Relaxed structures: P4/mbm V3B2(100) on R3m InGaZnO4(11-20)

6 cells of V3B2(100) on 2 of InGaZnO4(11-20), with [001] along [1-10-1]; the film is strained by −0.2% and −4.0% in the plane and +1.0% along its normal. The learned potential PET-MAD placed the film on the substrate, for up to three pairs of terminations. DFT then relaxed up to 6 Å on each side of the interface, with the rest of the substrate held and the rest of the film rigid, and the same atoms of each slab alone.

The strained slab of P4/mbm V3B2(100) alone (48 B and 72 V atoms), relaxed in r2SCAN+rVV10:
120
Lattice="1.911 8.5737 0 -11.4659 0 0 0 0 24" pbc="T T F"
V -6.575 0.364 6.689
V -0.523 1.786 6.689
V -5.93 3.213 6.686
V 0.118 4.647 6.688
V -5.303 6.062 6.689
V 0.756 7.5 6.688
B -9.984 1.189 7.377
B -3.931 2.618 7.377
B -9.348 4.046 7.378
B -3.295 5.478 7.377
B -8.709 6.905 7.377
B -2.66 8.333 7.377
V -2.691 0.78 7.662
V -8.106 2.21 7.662
V -2.054 3.639 7.662
V -7.469 5.068 7.661
V -1.417 6.497 7.662
V -6.83 7.926 7.662
V 0.011 0.075 8.476
V -5.403 1.504 8.476
V 0.648 2.933 8.476
V -4.766 4.362 8.476
V 1.285 5.791 8.477
V -4.129 7.219 8.476
B -7.29 0.481 8.852
B -1.238 1.91 8.852
B -6.653 3.339 8.851
B -0.601 4.768 8.852
B -6.016 6.196 8.852
B 0.036 7.626 8.852
V -9.367 1.033 9.527
V -3.316 2.462 9.527
V -8.731 3.891 9.527
V -2.679 5.32 9.527
V -8.093 6.749 9.527
V -2.042 8.178 9.527
B -6.074 0.167 10.152
B -0.023 1.596 10.152
B -5.437 3.025 10.152
B 0.614 4.454 10.152
B -4.8 5.883 10.152
B 1.251 7.312 10.152
V -1.916 0.576 10.533
V -7.33 2.005 10.533
V -1.279 3.434 10.533
V -6.693 4.863 10.533
V -0.642 6.292 10.532
V -6.056 7.721 10.533
V -4.631 1.289 11.363
V -10.045 2.718 11.362
V -3.994 4.147 11.362
V -9.408 5.576 11.362
V -3.357 7.005 11.362
V -8.771 8.434 11.363
B -8.782 0.882 11.75
B -2.731 2.311 11.75
B -8.145 3.74 11.75
B -2.094 5.169 11.75
B -7.508 6.597 11.75
B -1.457 8.027 11.75
V -6.684 0.324 12.391
V -0.633 1.753 12.391
V -6.048 3.182 12.391
V 0.004 4.611 12.391
V -5.41 6.04 12.391
V 0.641 7.469 12.391
B -9.994 1.194 13.021
B -3.942 2.623 13.021
B -9.357 4.052 13.021
B -3.305 5.481 13.021
B -8.72 6.91 13.021
B -2.668 8.338 13.021
V -2.677 0.785 13.413
V -8.091 2.214 13.413
V -2.04 3.643 13.413
V -7.454 5.072 13.413
V -1.403 6.501 13.413
V -6.817 7.93 13.413
V 0.01 0.072 14.216
V -5.405 1.501 14.216
V 0.647 2.93 14.216
V -4.768 4.359 14.216
V 1.284 5.788 14.216
V -4.131 7.217 14.216
B -7.292 0.479 14.664
B -1.24 1.909 14.664
B -6.655 3.337 14.664
B -0.603 4.766 14.664
B -6.018 6.195 14.664
B 0.034 7.624 14.664
V -9.388 1.033 15.219
V -3.337 2.462 15.219
V -8.751 3.891 15.219
V -2.7 5.32 15.219
V -8.114 6.749 15.219
V -2.063 8.178 15.219
B -6.042 0.149 15.885
B 0.01 1.578 15.885
B -5.405 3.007 15.885
B 0.647 4.436 15.885
B -4.768 5.864 15.885
B 1.284 7.293 15.885
V -1.883 0.57 16.335
V -7.298 1.999 16.335
V -1.246 3.428 16.335
V -6.66 4.857 16.335
V -0.609 6.286 16.335
V -6.024 7.715 16.335
V -4.562 1.251 17.047
V -9.976 2.68 17.047
V -3.925 4.109 17.047
V -9.34 5.538 17.047
V -3.288 6.967 17.047
V -8.703 8.396 17.047
B -8.851 0.888 17.286
B -2.799 2.317 17.286
B -8.214 3.745 17.286
B -2.162 5.175 17.286
B -7.577 6.603 17.286
B -1.525 8.032 17.286

The interface (48 B, 22 Ga, 22 In, 88 O, 72 V and 22 Zn atoms), relaxed in r2SCAN+rVV10:
274
Lattice="1.911 8.5737 0 -11.4659 0 0 0 0 43.2" pbc="T T F"
O -7.577 4.18 7.208
O -1.844 4.18 7.208
O -7.63 7.833 7.238
O -1.897 7.833 7.238
O -5.42 2.14 7.319
O 0.313 2.14 7.319
O -9.683 5.733 7.351
O -3.95 5.733 7.351
In -9.531 3.436 7.466
In -3.798 3.436 7.466
Ga -7.837 6.018 7.48
Ga -2.104 6.018 7.48
Zn -11.1 0.28 7.577
Zn -5.367 0.28 7.577
O -4.706 8.067 8.847
O 1.027 8.067 8.847
O -8.553 2 8.879
O -2.82 2 8.879
In -6.665 3.05 8.88
In -0.932 3.05 8.88
Zn -6.638 8.566 8.861
Zn -0.905 8.566 8.861
O -6.696 6.097 9.024
Ga -4.809 6.088 8.96
O -0.963 6.097 9.024
Ga 0.924 6.088 8.96
O -4.853 4.138 9.193
O 0.88 4.138 9.193
O -5.755 1.94 10.609
O -0.022 1.94 10.609
In -9.554 2.963 10.636
In -3.821 2.963 10.636
O -7.678 4.095 10.603
O -1.945 4.095 10.603
Ga -7.65 6.053 10.64
Ga -1.917 6.053 10.64
O -9.55 6.177 10.618
O -3.817 6.177 10.618
O -7.597 8.072 10.573
O -1.864 8.072 10.573
Zn -9.534 8.552 10.629
Zn -3.801 8.552 10.629
Zn -8.599 0.006 12.265
Zn -2.867 0.006 12.265
O -8.599 1.974 12.265
O -2.867 1.974 12.265
In -6.688 3.033 12.265
In -0.956 3.033 12.265
O -10.51 4.107 12.265
O -4.777 4.107 12.265
O -6.688 6.074 12.265
Ga -4.777 6.055 12.265
O -0.956 6.074 12.265
Ga 0.956 6.055 12.265
O -4.777 8.024 12.265
O 0.956 8.024 12.265
Zn -5.733 0.006 13.92
Zn 0 0.006 13.92
O -5.733 1.974 13.92
O 0 1.974 13.92
In -9.555 3.033 13.92
In -3.822 3.033 13.92
O -7.644 4.107 13.92
O -1.911 4.107 13.92
O -9.555 6.074 13.92
Ga -7.644 6.055 13.92
O -3.822 6.074 13.92
Ga -1.911 6.055 13.92
O -7.644 8.024 13.92
O -1.911 8.024 13.92
Zn -8.599 0.006 15.575
Zn -2.867 0.006 15.575
O -8.599 1.974 15.575
O -2.867 1.974 15.575
In -6.688 3.033 15.575
In -0.956 3.033 15.575
O -10.51 4.107 15.575
O -4.777 4.107 15.575
O -6.688 6.074 15.575
Ga -4.777 6.055 15.575
O -0.956 6.074 15.575
Ga 0.956 6.055 15.575
O -4.777 8.024 15.575
O 0.956 8.024 15.575
Zn -5.733 0.006 17.23
Zn 0 0.006 17.23
O -5.733 1.974 17.23
O 0 1.974 17.23
In -9.555 3.033 17.23
In -3.822 3.033 17.23
O -7.644 4.107 17.23
O -1.911 4.107 17.23
O -9.555 6.074 17.23
Ga -7.644 6.055 17.23
O -3.822 6.074 17.23
Ga -1.911 6.055 17.23
O -7.644 8.024 17.23
O -1.911 8.024 17.23
Zn -8.599 0.006 18.885
Zn -2.867 0.006 18.885
O -8.599 1.974 18.885
O -2.867 1.974 18.885
In -6.688 3.033 18.885
In -0.956 3.033 18.885
O -10.51 4.107 18.885
O -4.777 4.107 18.885
O -6.688 6.074 18.885
Ga -4.777 6.055 18.885
O -0.956 6.074 18.885
Ga 0.956 6.055 18.885
O -4.777 8.024 18.885
O 0.956 8.024 18.885
O -9.483 6.042 20.444
Zn -5.673 0.037 20.519
O 0.04 1.922 20.486
O -5.727 2.009 20.536
In -9.543 3.04 20.546
In -3.821 3.048 20.549
O -3.771 6.039 20.467
Ga -1.885 6.073 20.545
Zn -9.513 8.531 20.515
O -7.634 4.096 20.568
O -1.888 4.076 20.595
Ga -7.583 6.052 20.564
O -7.591 8.026 20.604
O -1.86 8.047 20.613
Zn -8.419 0.206 22.018
In -0.954 2.862 22.101
Ga 1.09 5.896 22.084
O -6.508 5.955 22.12
O -0.766 6.086 22.066
O -4.792 8.041 22.141
O -2.915 1.901 22.178
In -6.628 3.137 22.194
Ga -4.596 6.052 22.179
O 1.13 8.022 22.222
Zn -0.752 8.521 22.24
O -8.588 2.079 22.28
O -10.536 3.966 22.256
O -4.614 4.099 22.358
O -3.149 6.541 23.236
O -9.008 6.039 23.277
O -5.855 1.811 23.604
Ga -1.55 5.958 23.82
Zn -3.654 8.425 23.786
In -3.887 2.714 23.949
Ga -7.293 5.988 23.851
O -0.711 2.16 24.009
Zn -9.454 7.852 23.951
In -9.537 2.975 24.074
O -7.214 3.946 24.352
O -0.71 8.238 24.459
O -6.984 8.522 24.876
O -2.246 4.054 25.084
V -1.298 0.892 25.5
V -6.607 2.269 25.453
V -0.441 3.526 25.488
V -0.025 6.622 25.595
V -5.398 7.798 25.626
V -6.034 5.002 25.661
B -5.565 0.366 25.953
B -10.274 4.776 25.962
B -9.664 7.674 26.007
B -4.852 3.264 26.074
B -4.271 6.058 26.08
B -10.882 1.801 26.154
V -8.843 1.226 26.297
V -1.509 8.44 26.32
V -8.179 4.115 26.376
V -2.12 5.461 26.413
V -7.537 7.021 26.379
V -2.759 2.745 26.459
B -6.776 0.743 27.115
B -0.046 5.038 27.149
B -0.694 2.174 27.206
B -6.112 3.551 27.231
B 0.577 7.93 27.196
B -5.479 6.419 27.25
V -9.588 6.053 27.517
V -10.894 0.338 27.619
V -4.848 1.703 27.552
V -10.238 3.208 27.613
V -4.214 4.591 27.626
V -3.554 7.446 27.559
V -7.569 2.452 28.35
V -0.863 6.755 28.349
V -6.279 8.177 28.336
V -2.148 1.049 28.365
V -1.489 3.904 28.357
V -6.923 5.313 28.367
B -4.014 0.001 28.724
B -8.79 4.312 28.737
B -2.736 5.727 28.749
B -8.156 7.153 28.738
B -9.43 1.448 28.752
B -3.387 2.853 28.753
V -6.134 0.564 29.383
V -0.077 2.008 29.418
V -5.503 3.414 29.413
V 0.566 4.873 29.394
V -4.854 6.28 29.423
V 1.191 7.717 29.402
B -8.229 1.129 30.015
B -2.181 2.555 30.026
B -7.595 3.985 30.016
B -1.535 5.419 30.018
B -6.956 6.846 30.016
B -0.906 8.272 30.011
V -10.127 0.109 30.406
V -4.082 1.529 30.399
V -9.489 2.971 30.408
V -3.437 4.394 30.41
V -8.855 5.828 30.402
V -2.805 7.255 30.399
V -1.369 0.823 31.251
V -6.783 2.252 31.251
V -0.732 3.681 31.251
V -6.146 5.11 31.251
V -0.095 6.539 31.251
V -5.509 7.968 31.251
B -5.528 0.416 31.639
B -10.942 1.845 31.639
B -4.891 3.274 31.639
B -10.305 4.703 31.639
B -4.254 6.132 31.639
B -9.668 7.561 31.639
V -8.839 1.286 32.255
V -2.788 2.715 32.255
V -8.203 4.144 32.255
V -2.151 5.573 32.255
V -7.566 7.002 32.255
V -1.514 8.431 32.255
B -6.729 0.726 32.918
B -0.678 2.155 32.918
B -6.092 3.584 32.918
B -0.041 5.013 32.918
B -5.455 6.442 32.918
B 0.596 7.871 32.918
V -10.903 0.318 33.288
V -4.852 1.747 33.288
V -10.266 3.176 33.288
V -4.215 4.605 33.288
V -9.629 6.034 33.288
V -3.578 7.463 33.288
V -2.131 1.037 34.087
V -7.546 2.466 34.087
V -1.494 3.895 34.087
V -6.909 5.324 34.087
V -0.857 6.753 34.087
V -6.272 8.182 34.087
B -4.073 0.027 34.469
B -9.488 1.456 34.469
B -3.436 2.885 34.469
B -8.851 4.314 34.469
B -2.799 5.743 34.469
B -8.214 7.171 34.469
V -6.156 0.544 35.267
V -0.104 1.973 35.267
V -5.519 3.402 35.267
V 0.533 4.83 35.267
V -4.882 6.26 35.267
V 1.17 7.688 35.267
B -8.267 1.165 35.655
B -2.215 2.594 35.655
B -7.63 4.023 35.655
B -1.578 5.452 35.655
B -6.993 6.881 35.655
B -0.941 8.309 35.655
V -10.006 0.064 36.04
V -3.955 1.492 36.04
V -9.369 2.921 36.04
V -3.318 4.35 36.04
V -8.732 5.779 36.04
V -2.681 7.208 36.04

The strained slab of P4/mbm V3B2(100) alone (48 B and 72 V atoms), relaxed in r2SCAN+rVV10:
120
Lattice="1.911 8.5737 0 -11.4659 0 0 0 0 24" pbc="T T F"
V -1.263 0.77 6.775
V -6.678 2.199 6.775
V -0.626 3.628 6.775
V -6.04 5.057 6.775
V 0.011 6.486 6.775
V -5.404 7.915 6.775
B -5.579 0.437 7.16
B -10.993 1.866 7.16
B -4.941 3.295 7.16
B -10.356 4.724 7.16
B -4.304 6.153 7.16
B -9.719 7.582 7.16
V -8.837 1.25 7.557
V -2.786 2.678 7.557
V -8.2 4.107 7.557
V -2.149 5.536 7.557
V -7.564 6.965 7.557
V -1.512 8.394 7.557
B -6.782 0.731 8.363
B -0.731 2.16 8.363
B -6.145 3.589 8.363
B -0.094 5.018 8.363
B -5.508 6.447 8.363
B 0.543 7.876 8.363
V -10.871 0.306 8.714
V -4.82 1.736 8.714
V -10.234 3.164 8.714
V -4.183 4.593 8.714
V -9.597 6.022 8.714
V -3.546 7.451 8.714
V -2.146 1.023 9.53
V -7.561 2.452 9.53
V -1.509 3.881 9.53
V -6.923 5.309 9.53
V -0.872 6.738 9.53
V -6.286 8.167 9.53
B -9.432 1.427 9.906
B -3.381 2.856 9.906
B -8.795 4.285 9.906
B -2.744 5.714 9.906
B -8.158 7.143 9.906
B -2.107 8.572 9.906
V -6.129 0.557 10.556
V -0.078 1.986 10.556
V -5.492 3.415 10.556
V 0.559 4.844 10.556
V -4.855 6.273 10.556
V 1.196 7.702 10.556
B -8.235 1.117 11.183
B -2.183 2.546 11.183
B -7.598 3.975 11.183
B -1.546 5.404 11.183
B -6.961 6.833 11.183
B -0.909 8.262 11.183
V -10.138 0.099 11.566
V -4.086 1.527 11.566
V -9.501 2.956 11.566
V -3.45 4.385 11.566
V -8.864 5.814 11.566
V -2.812 7.243 11.566
V -1.373 0.811 12.415
V -6.788 2.24 12.415
V -0.736 3.669 12.415
V -6.151 5.098 12.415
V -0.099 6.527 12.415
V -5.514 7.956 12.415
B -5.532 0.404 12.803
B -10.947 1.833 12.803
B -4.896 3.262 12.803
B -10.31 4.691 12.803
B -4.258 6.12 12.803
B -9.673 7.549 12.803
V -8.844 1.275 13.419
V -2.793 2.704 13.419
V -8.207 4.133 13.419
V -2.156 5.561 13.419
V -7.57 6.99 13.419
V -1.519 8.419 13.419
B -6.734 0.715 14.082
B -0.682 2.144 14.082
B -6.097 3.573 14.082
B -0.045 5.002 14.082
B -5.46 6.43 14.082
B 0.592 7.859 14.082
V -10.908 0.306 14.452
V -4.856 1.735 14.452
V -10.271 3.164 14.452
V -4.22 4.593 14.452
V -9.634 6.022 14.452
V -3.583 7.451 14.452
V -2.136 1.026 15.252
V -7.55 2.454 15.252
V -1.499 3.884 15.252
V -6.913 5.312 15.252
V -0.862 6.741 15.252
V -6.277 8.17 15.252
B -4.078 0.015 15.633
B -9.492 1.444 15.633
B -3.441 2.873 15.633
B -8.855 4.302 15.633
B -2.804 5.731 15.633
B -8.218 7.16 15.633
V -6.16 0.532 16.431
V -0.109 1.961 16.431
V -5.523 3.39 16.431
V 0.528 4.819 16.431
V -4.886 6.248 16.431
V 1.165 7.677 16.431
B -8.271 1.153 16.819
B -2.22 2.582 16.819
B -7.635 4.011 16.819
B -1.583 5.44 16.819
B -6.997 6.869 16.819
B -0.946 8.298 16.819
V -10.011 0.052 17.204
V -3.959 1.481 17.204
V -9.374 2.91 17.204
V -3.322 4.339 17.204
V -8.737 5.768 17.204
V -2.685 7.197 17.204

The interface (48 B, 22 Ga, 22 In, 88 O, 72 V and 22 Zn atoms), relaxed in r2SCAN+rVV10:
274
Lattice="1.911 8.5737 0 -11.4659 0 0 0 0 43.2" pbc="T T F"
O -7.577 4.18 7.149
O -1.844 4.18 7.149
O -7.63 7.833 7.178
O -1.897 7.833 7.178
O -5.42 2.14 7.259
O 0.313 2.14 7.259
O -9.683 5.733 7.292
O -3.95 5.733 7.292
In -9.531 3.436 7.406
In -3.798 3.436 7.406
Ga -7.837 6.018 7.42
Ga -2.104 6.018 7.42
Zn -11.1 0.28 7.518
Zn -5.367 0.28 7.518
O -8.553 2 8.819
O -2.82 2 8.819
In -6.665 3.05 8.82
In -0.932 3.05 8.82
O -4.706 8.067 8.787
O 1.027 8.067 8.787
Zn -6.638 8.566 8.801
Zn -0.905 8.566 8.801
Ga -4.809 6.088 8.901
Ga 0.924 6.088 8.901
O -6.696 6.097 8.964
O -0.963 6.097 8.964
O -4.853 4.138 9.133
O 0.88 4.138 9.133
O -5.755 1.94 10.549
O -0.022 1.94 10.549
O -7.678 4.095 10.543
O -1.945 4.095 10.543
O -7.597 8.072 10.513
O -1.864 8.072 10.513
In -9.554 2.963 10.576
In -3.821 2.963 10.576
Ga -7.65 6.053 10.58
Ga -1.917 6.053 10.58
O -9.55 6.177 10.558
O -3.817 6.177 10.558
Zn -9.534 8.552 10.569
Zn -3.801 8.552 10.569
Zn -8.599 0.006 12.206
Zn -2.867 0.006 12.206
O -8.599 1.974 12.206
O -2.867 1.974 12.206
In -6.688 3.033 12.206
In -0.956 3.033 12.206
O -10.51 4.107 12.206
O -4.777 4.107 12.206
O -6.688 6.074 12.206
Ga -4.777 6.055 12.206
O -0.956 6.074 12.206
Ga 0.956 6.055 12.206
O -4.777 8.024 12.206
O 0.956 8.024 12.206
Zn -5.733 0.006 13.86
Zn 0 0.006 13.86
O -5.733 1.974 13.86
O 0 1.974 13.86
In -9.555 3.033 13.86
In -3.822 3.033 13.86
O -7.644 4.107 13.86
O -1.911 4.107 13.86
O -9.555 6.074 13.86
Ga -7.644 6.055 13.86
O -3.822 6.074 13.86
Ga -1.911 6.055 13.86
O -7.644 8.024 13.86
O -1.911 8.024 13.86
Zn -8.599 0.006 15.515
Zn -2.867 0.006 15.515
O -8.599 1.974 15.515
O -2.867 1.974 15.515
In -6.688 3.033 15.515
In -0.956 3.033 15.515
O -10.51 4.107 15.515
O -4.777 4.107 15.515
O -6.688 6.074 15.515
Ga -4.777 6.055 15.515
O -0.956 6.074 15.515
Ga 0.956 6.055 15.515
O -4.777 8.024 15.515
O 0.956 8.024 15.515
Zn -5.733 0.006 17.17
Zn 0 0.006 17.17
O -5.733 1.974 17.17
O 0 1.974 17.17
In -9.555 3.033 17.17
In -3.822 3.033 17.17
O -7.644 4.107 17.17
O -1.911 4.107 17.17
O -9.555 6.074 17.17
Ga -7.644 6.055 17.17
O -3.822 6.074 17.17
Ga -1.911 6.055 17.17
O -7.644 8.024 17.17
O -1.911 8.024 17.17
Zn -8.599 0.006 18.825
Zn -2.867 0.006 18.825
O -8.599 1.974 18.825
O -2.867 1.974 18.825
In -6.688 3.033 18.825
In -0.956 3.033 18.825
O -10.51 4.107 18.825
O -4.777 4.107 18.825
O -6.688 6.074 18.825
Ga -4.777 6.055 18.825
O -0.956 6.074 18.825
Ga 0.956 6.055 18.825
O -4.777 8.024 18.825
O 0.956 8.024 18.825
O -7.662 4.165 20.402
O -3.793 6.019 20.398
O -9.486 6.085 20.392
Zn -5.714 0.033 20.505
O 0.02 1.927 20.464
O -5.772 2.022 20.543
In -3.821 2.999 20.482
In -9.565 3.061 20.476
O -1.908 4.074 20.527
Ga -1.892 6.043 20.489
Ga -7.587 6.114 20.478
O -1.899 8.01 20.518
Zn -9.477 8.543 20.455
O -7.536 8.072 20.585
O -6.504 5.896 22.043
O -0.747 6.125 22.021
O -2.887 1.806 22.05
In -1.018 2.854 22.119
In -6.676 3.339 22.086
O 0.788 4.017 22.121
Ga -4.63 6.025 22.07
Ga 1.138 6.004 22.073
Zn -8.41 0.348 22.168
O -8.51 2.305 22.204
O 1.137 7.961 22.165
O -4.751 8.062 22.165
Zn -0.833 8.411 22.195
O -4.678 3.992 22.257
O -3.174 6.316 23.104
O -8.923 5.601 23.229
Ga -1.565 5.691 23.652
Ga -7.307 6.453 23.675
O -7.562 8.308 23.744
O -2.051 3.858 23.798
In -3.883 2.659 23.858
In -9.561 3.545 23.875
Zn -3.637 7.988 23.916
Zn -9.52 8.383 23.858
O -0.528 1.753 23.969
O -1.243 8.134 24.201
O -7.432 1.135 24.434
O -6.777 3.834 24.359
B -6.404 0.776 25.329
B -0.312 2.18 25.273
B -5.757 3.582 25.336
B -5.194 6.478 25.45
B 0.239 5.082 25.467
V -2.255 1.009 25.623
B 0.999 7.836 25.6
V -6.461 8.321 25.614
V -7.674 2.568 25.747
V -1.589 4.113 25.688
V -0.918 6.952 25.686
V -6.974 5.355 25.818
V -4.81 1.887 26.396
V -10.256 3.317 26.443
V -4.289 4.763 26.528
V -9.688 6.13 26.541
V -3.695 7.592 26.533
V -10.937 0.396 26.566
B -2.975 2.908 26.882
B -2.369 5.773 26.889
B -7.781 7.141 26.936
B -3.652 0.029 26.95
B -9.067 1.431 26.95
B -8.418 4.314 26.982
V -0.912 2.329 27.434
V -6.976 0.904 27.517
V -6.317 3.758 27.54
V -0.293 5.209 27.583
V -5.712 6.64 27.578
V 0.334 8.059 27.578
B -4.873 0.369 28.14
B -10.291 1.787 28.149
B -4.218 3.208 28.122
B -9.655 4.624 28.168
B -3.594 6.066 28.158
B -9.007 7.479 28.17
V -2.964 1.381 28.54
V -8.38 2.782 28.569
V -2.329 4.226 28.551
V -7.758 5.651 28.605
V -1.715 7.099 28.58
V -7.119 8.508 28.576
V -0.255 0.654 29.381
V -5.657 2.083 29.374
V 0.383 3.505 29.375
V -5.026 4.936 29.392
V 1.013 6.362 29.391
V -4.397 7.798 29.382
B -7.566 1.059 29.775
B -1.513 2.488 29.756
B -6.931 3.913 29.782
B -0.889 5.349 29.79
B -6.297 6.777 29.795
B -0.248 8.213 29.791
V -4.266 0.201 30.41
V -9.681 1.619 30.409
V -3.626 3.052 30.399
V -9.045 4.473 30.417
V -2.996 5.908 30.408
V -8.41 7.337 30.415
B -6.366 0.75 31.054
B -0.314 2.179 31.054
B -5.729 3.608 31.054
B 0.323 5.037 31.054
B -5.092 6.466 31.054
B 0.96 7.895 31.054
V -2.211 1.157 31.435
V -7.625 2.586 31.435
V -1.574 4.015 31.435
V -6.988 5.444 31.435
V -0.937 6.873 31.435
V -6.351 8.302 31.435
V -10.967 0.445 32.259
V -4.916 1.874 32.259
V -10.331 3.303 32.259
V -4.279 4.732 32.259
V -9.694 6.16 32.259
V -3.642 7.59 32.259
B -3.662 0.039 32.653
B -9.077 1.468 32.653
B -3.025 2.897 32.653
B -8.44 4.325 32.653
B -2.388 5.754 32.653
B -7.803 7.183 32.653
V -6.961 0.906 33.275
V -0.909 2.335 33.275
V -6.324 3.764 33.275
V -0.272 5.192 33.275
V -5.687 6.621 33.275
V 0.365 8.05 33.275
B -4.892 0.354 33.955
B -10.307 1.782 33.955
B -4.255 3.212 33.955
B -9.67 4.64 33.955
B -3.618 6.069 33.955
B -9.033 7.498 33.955
V -3.008 1.381 34.322
V -8.423 2.81 34.322
V -2.371 4.239 34.322
V -7.786 5.668 34.322
V -1.734 7.097 34.322
V -7.149 8.526 34.322
V -0.291 0.656 35.13
V -5.706 2.085 35.13
V 0.346 3.514 35.13
V -5.069 4.943 35.13
V 0.983 6.372 35.13
V -4.432 7.801 35.13
B -7.556 1.051 35.395
B -1.505 2.48 35.395
B -6.919 3.909 35.395
B -0.868 5.338 35.395
B -6.282 6.767 35.395
B -0.231 8.196 35.395
V -4.084 0.207 36.1
V -9.498 1.636 36.1
V -3.447 3.065 36.1
V -8.861 4.494 36.1
V -2.81 5.923 36.1
V -8.224 7.352 36.1

The strained slab of P4/mbm V3B2(100) alone (48 B and 72 V atoms), relaxed in r2SCAN+rVV10:
120
Lattice="1.911 8.5737 0 -11.4659 0 0 0 0 24" pbc="T T F"
B -6.428 0.765 6.679
B -0.376 2.194 6.679
B -5.791 3.623 6.679
B 0.261 5.052 6.679
B -5.154 6.481 6.679
B 0.898 7.91 6.679
V -2.144 1.126 6.941
V -7.559 2.555 6.941
V -1.507 3.984 6.941
V -6.922 5.413 6.941
V -0.87 6.842 6.941
V -6.285 8.271 6.941
V -10.954 0.449 7.644
V -4.903 1.878 7.644
V -10.317 3.307 7.644
V -4.266 4.736 7.644
V -9.68 6.165 7.644
V -3.629 7.594 7.644
B -3.638 0.028 8.09
B -9.053 1.457 8.09
B -3.001 2.886 8.09
B -8.416 4.315 8.09
B -2.364 5.744 8.09
B -7.779 7.173 8.09
V -6.994 0.912 8.765
V -0.943 2.341 8.765
V -6.357 3.77 8.764
V -0.306 5.199 8.764
V -5.72 6.628 8.765
V 0.331 8.057 8.765
B -4.882 0.354 9.315
B -10.296 1.783 9.315
B -4.245 3.212 9.315
B -9.659 4.641 9.315
B -3.608 6.07 9.315
B -9.022 7.499 9.315
V -3.002 1.378 9.763
V -8.417 2.807 9.763
V -2.365 4.236 9.763
V -7.78 5.665 9.763
V -1.728 7.094 9.763
V -7.143 8.523 9.763
V -0.264 0.655 10.562
V -5.679 2.084 10.562
V 0.373 3.514 10.562
V -5.042 4.942 10.562
V 1.01 6.371 10.562
V -4.405 7.8 10.562
B -7.592 1.069 10.975
B -1.54 2.498 10.975
B -6.955 3.927 10.975
B -0.903 5.356 10.975
B -6.318 6.785 10.975
B -0.266 8.214 10.975
V -4.287 0.198 11.602
V -9.701 1.627 11.602
V -3.65 3.056 11.602
V -9.065 4.485 11.602
V -3.013 5.914 11.602
V -8.427 7.343 11.602
B -6.381 0.756 12.242
B -0.33 2.185 12.242
B -5.744 3.614 12.242
B 0.307 5.043 12.242
B -5.107 6.472 12.242
B 0.945 7.901 12.242
V -2.226 1.163 12.623
V -7.64 2.592 12.623
V -1.589 4.021 12.623
V -7.003 5.449 12.623
V -0.952 6.878 12.623
V -6.366 8.307 12.623
V -10.983 0.451 13.447
V -4.931 1.879 13.447
V -10.346 3.308 13.447
V -4.294 4.737 13.447
V -9.709 6.166 13.447
V -3.657 7.595 13.447
B -3.677 0.044 13.841
B -9.092 1.473 13.841
B -3.04 2.902 13.841
B -8.455 4.331 13.841
B -2.403 5.76 13.841
B -7.818 7.189 13.841
V -6.976 0.911 14.463
V -0.925 2.34 14.463
V -6.339 3.769 14.463
V -0.287 5.198 14.463
V -5.702 6.627 14.463
V 0.349 8.056 14.463
B -4.907 0.359 15.143
B -10.322 1.788 15.143
B -4.27 3.217 15.143
B -9.685 4.646 15.143
B -3.633 6.075 15.143
B -9.048 7.504 15.143
V -3.024 1.387 15.51
V -8.438 2.816 15.51
V -2.387 4.245 15.51
V -7.801 5.674 15.51
V -1.749 7.103 15.51
V -7.164 8.532 15.51
V -0.306 0.662 16.318
V -5.721 2.091 16.318
V 0.33 3.52 16.318
V -5.084 4.949 16.318
V 0.967 6.378 16.318
V -4.447 7.806 16.318
B -7.571 1.057 16.583
B -1.52 2.486 16.583
B -6.934 3.915 16.583
B -0.883 5.344 16.583
B -6.297 6.773 16.583
B -0.246 8.202 16.583
V -4.099 0.213 17.288
V -9.513 1.642 17.288
V -3.462 3.071 17.288
V -8.876 4.5 17.288
V -2.825 5.929 17.288
V -8.239 7.358 17.288
